Relaxed point defects in ScZr2V3N3 (Pmm2)

Each is one defect in a periodic cell, named by the atoms that it adds and removes. Nearby atoms may have rearranged, and its site needn't be the most stable one. Unless it was free, the lattice is the bulk crystal's, which may come from another functional.

One interstitial H atom (HN12Sc4V12Zr8, net moment 0.4 μB), relaxed in r2SCAN with the lattice free:
37
Lattice="-0.002 6.3587 -0.0008 -0.0007 -0.0008 6.4495 11.2235 -0.0035 -0.0012" pbc="T T T"
V 5.621 6.346 0.023
N 2.213 1.567 1.597
N 9.015 1.563 1.596
V 4.285 1.665 1.599
V 6.944 1.655 1.599
N 5.616 3.169 1.598
V 4.285 4.681 1.6
V 6.946 4.677 1.598
N 2.209 4.774 1.596
N 9.02 4.77 1.595
Sc 0.003 1.64 1.673
Sc 0.002 4.7 1.672
N 0.005 3.169 3.217
Zr 2.345 3.17 3.213
Zr 8.882 3.165 3.21
N 0.003 6.349 3.202
Zr 2.3 6.349 3.207
V 5.619 6.347 3.18
Zr 8.925 6.345 3.206
V 5.623 3.168 3.482
V 4.258 1.524 4.827
V 6.98 1.522 4.827
Sc 0.003 1.636 4.763
N 2.196 1.575 4.834
N 9.039 1.572 4.833
Sc 0.001 4.701 4.762
N 2.195 4.764 4.833
V 4.258 4.809 4.827
V 6.977 4.808 4.826
N 9.035 4.76 4.833
V 5.626 3.167 6.164
N 0.004 3.169 6.44
Zr 2.28 3.17 6.439
Zr 8.946 3.165 6.439
H 0.007 6.35 6.446
Zr 2.422 6.349 6.447
Zr 8.802 6.345 6.446
